Relaxed crystal structures

Eu3Pt7B2 (R-3m), relaxed in r2SCAN:
{"group": "R-3m", "cell": {"a": 5.549, "c": 22.974}, "sites": [["Eu", "3a", 0, 0, 0], ["Eu", "6c", 0, 0, 0.1439], ["Pt", "3b", 0, 0, 0.5], ["Pt", "18h", 0.1655, 0.8345, 0.3988], ["B", "6c", 0, 0, 0.3311]]}

EuCr2B6 (Immm), relaxed in r2SCAN:
{"group": "Immm", "cell": {"a": 3.053, "b": 6.574, "c": 8.343}, "sites": [["Eu", "2a", 0, 0, 0], ["Cr", "4j", 0.5, 0, 0.3439], ["B", "8l", 0, 0.2354, 0.3021], ["B", "4h", 0, 0.1368, 0.5]]}

Eu2Rh5B4 (Fmmm), relaxed in r2SCAN:
{"group": "Fmmm", "cell": {"a": 5.496, "b": 9.929, "c": 11.241}, "sites": [["Eu", "8i", 0, 0, 0.3575], ["Rh", "4a", 0, 0, 0], ["Rh", "8e", 0.25, 0.25, 0], ["Rh", "8f", 0.25, 0.25, 0.25], ["B", "16m", 0, 0.1618, 0.1296]]}
